Relaxed structures from a DFT study of Mo(HCl)NCl4 adsorbed on Mo/N-terminated β-Mo2N(001)

They can include metastable forms and reference structures, such as a clean host or a free molecule. Learned potentials proposed many of the starting structures, and made any amorphous part.

A slab (Cl5HMo73N37), relaxed in rev-vdW-DF2 with the first 72 atoms held:
116
Lattice="12.0037 0 0 -3.0009 9.0027 0 0 0 27.5" pbc="T T F"
Mo 1.511 1.5 6
Mo 7.512 1.5 6
Mo -1.49 4.501 6
Mo 4.511 4.501 6
Mo 1.51 7.502 6
Mo 7.512 7.502 6
N 0.01 0 6.094
N 6.012 0 6.094
N 3.011 3.001 6.094
N 9.013 3.001 6.094
N 0.01 6.002 6.094
N 6.012 6.002 6.094
Mo 4.511 1.5 6.189
Mo 10.513 1.5 6.189
Mo 1.511 4.501 6.189
Mo 7.512 4.501 6.189
Mo -1.49 7.502 6.189
Mo 4.511 7.502 6.189
Mo 3.011 0 7.997
Mo 9.013 0 7.997
Mo 0.01 3.001 7.997
Mo 6.012 3.001 7.997
Mo 3.011 6.002 7.997
Mo 9.013 6.002 7.997
N 1.511 1.5 8.091
N 7.512 1.5 8.091
N -1.49 4.501 8.091
N 4.511 4.501 8.091
N 1.51 7.502 8.091
N 7.512 7.502 8.091
Mo 0.01 0 8.185
Mo 6.012 0 8.185
Mo 3.011 3.001 8.185
Mo 9.013 3.001 8.185
Mo 0.01 6.002 8.185
Mo 6.012 6.002 8.185
Mo 4.511 1.5 9.993
Mo 10.513 1.5 9.993
Mo 1.511 4.501 9.993
Mo 7.512 4.501 9.993
Mo -1.49 7.502 9.993
Mo 4.511 7.502 9.993
N 3.011 0 10.088
N 9.013 0 10.088
N 0.01 3.001 10.088
N 6.012 3.001 10.088
N 3.011 6.002 10.088
N 9.013 6.002 10.088
Mo 1.511 1.5 10.182
Mo 7.512 1.5 10.182
Mo -1.49 4.501 10.182
Mo 4.511 4.501 10.182
Mo 1.51 7.502 10.182
Mo 7.512 7.502 10.182
Mo 0.01 0 11.99
Mo 6.012 0 11.99
Mo 3.011 3.001 11.99
Mo 9.013 3.001 11.99
Mo 0.01 6.002 11.99
Mo 6.012 6.002 11.99
N 4.511 1.5 12.084
N 10.513 1.5 12.084
N 1.511 4.501 12.084
N 7.512 4.501 12.084
N -1.49 7.502 12.084
N 4.511 7.502 12.084
Mo 3.011 0 12.178
Mo 9.013 0 12.178
Mo 0.01 3.001 12.178
Mo 6.012 3.001 12.178
Mo 3.011 6.002 12.178
Mo 9.013 6.002 12.178
N 6.037 5.971 14.048
N 3.065 8.932 14.005
N 0.008 0.002 14.068
Mo 7.518 1.474 14.111
N 3.054 2.961 14.088
N 9.012 2.989 14.05
Mo 4.489 4.489 14.093
N 0.003 6 14.06
Mo 1.508 7.513 14.149
Mo 4.515 1.351 14.185
Mo 1.552 1.522 14.189
Mo -1.497 4.506 14.162
Mo 1.517 4.519 14.247
Mo 7.563 4.537 14.238
Mo 7.506 7.499 14.175
Mo 10.499 1.491 14.267
Mo -1.511 7.493 14.264
Mo 4.537 7.466 14.272
Mo -0.019 3.004 15.981
Mo 9.035 3.029 16.044
Mo -0.009 5.99 16.048
Mo 2.994 6.006 15.982
Mo 9.018 6.009 15.976
Mo 6.009 8.992 15.992
Mo 6.019 0.025 16.084
Mo 6.055 6.015 16.053
Mo -2.995 8.996 16.059
Mo -0.051 8.957 16.08
N 7.592 1.504 16.222
Mo 6.016 3.032 16.194
Mo 2.848 3.117 16.229
N 4.5 4.611 16.173
N 1.414 1.517 16.314
N 4.412 1.646 16.273
N 1.5 7.469 16.272
N -1.497 4.523 16.361
N 7.537 7.505 16.364
Mo 4.6 2.053 18.229
Cl 6.354 3.743 18.505
Cl 2.938 0.187 18.58
Cl 6.225 0.166 18.581
Cl 2.841 3.705 18.625
Cl 4.658 2.005 20.962
H 3.584 2.716 21.132

A slab (Cl5HMo73N37), relaxed in rev-vdW-DF2 with the first 72 atoms held:
116
Lattice="12.0037 0 0 -3.0009 9.0027 0 0 0 27.5" pbc="T T F"
Mo 1.511 1.5 6
Mo 7.512 1.5 6
Mo -1.49 4.501 6
Mo 4.511 4.501 6
Mo 1.51 7.502 6
Mo 7.512 7.502 6
N 0.01 0 6.094
N 6.012 0 6.094
N 3.011 3.001 6.094
N 9.013 3.001 6.094
N 0.01 6.002 6.094
N 6.012 6.002 6.094
Mo 4.511 1.5 6.189
Mo 10.513 1.5 6.189
Mo 1.511 4.501 6.189
Mo 7.512 4.501 6.189
Mo -1.49 7.502 6.189
Mo 4.511 7.502 6.189
Mo 3.011 0 7.997
Mo 9.013 0 7.997
Mo 0.01 3.001 7.997
Mo 6.012 3.001 7.997
Mo 3.011 6.002 7.997
Mo 9.013 6.002 7.997
N 1.511 1.5 8.091
N 7.512 1.5 8.091
N -1.49 4.501 8.091
N 4.511 4.501 8.091
N 1.51 7.502 8.091
N 7.512 7.502 8.091
Mo 0.01 0 8.185
Mo 6.012 0 8.185
Mo 3.011 3.001 8.185
Mo 9.013 3.001 8.185
Mo 0.01 6.002 8.185
Mo 6.012 6.002 8.185
Mo 4.511 1.5 9.993
Mo 10.513 1.5 9.993
Mo 1.511 4.501 9.993
Mo 7.512 4.501 9.993
Mo -1.49 7.502 9.993
Mo 4.511 7.502 9.993
N 3.011 0 10.088
N 9.013 0 10.088
N 0.01 3.001 10.088
N 6.012 3.001 10.088
N 3.011 6.002 10.088
N 9.013 6.002 10.088
Mo 1.511 1.5 10.182
Mo 7.512 1.5 10.182
Mo -1.49 4.501 10.182
Mo 4.511 4.501 10.182
Mo 1.51 7.502 10.182
Mo 7.512 7.502 10.182
Mo 0.01 0 11.99
Mo 6.012 0 11.99
Mo 3.011 3.001 11.99
Mo 9.013 3.001 11.99
Mo 0.01 6.002 11.99
Mo 6.012 6.002 11.99
N 4.511 1.5 12.084
N 10.513 1.5 12.084
N 1.511 4.501 12.084
N 7.512 4.501 12.084
N -1.49 7.502 12.084
N 4.511 7.502 12.084
Mo 3.011 0 12.178
Mo 9.013 0 12.178
Mo 0.01 3.001 12.178
Mo 6.012 3.001 12.178
Mo 3.011 6.002 12.178
Mo 9.013 6.002 12.178
Mo 7.476 1.543 13.932
Mo 7.554 7.463 13.931
N 0.015 0.002 14.033
N 9.034 2.99 14.033
N 6.005 0.017 14.078
N 3 3.028 14.078
N 0.01 6.014 14.086
N 6.026 5.997 14.08
Mo 1.476 1.49 14.194
Mo 10.603 1.578 14.238
Mo -1.485 4.463 14.197
Mo 4.512 4.55 14.213
Mo 4.43 7.424 14.175
Mo 1.533 7.522 14.22
Mo 4.501 1.525 14.252
Mo 1.474 4.477 14.271
Mo 7.53 4.465 14.266
Mo -1.509 7.509 14.285
Mo 6.025 2.978 15.937
Mo 8.992 6.004 15.945
Mo 3.028 0.025 15.993
N 7.471 1.542 15.994
Mo 0.048 3.031 15.999
Mo 3.049 6.059 16.044
N 7.556 7.449 15.994
Mo 11.988 0.036 16.1
Mo 3.009 2.98 16.062
Mo 9.051 2.979 16.093
Mo -0.031 5.993 16.071
Mo 5.818 6.019 16.134
Mo 3.039 8.817 16.136
Mo 6.016 8.996 16.072
N 1.513 1.501 16.364
N 4.447 4.427 16.383
N -1.482 4.484 16.368
N 1.415 7.455 16.386
N 4.634 7.616 16.923
Mo 5.75 8.73 18.328
Cl 8.929 2.306 18.538
Cl 8.303 8.928 18.535
Cl 6.305 0.311 18.664
Cl 6.332 6.291 18.669
H 9.062 1.459 21.036
Cl 9.027 0.182 21.273
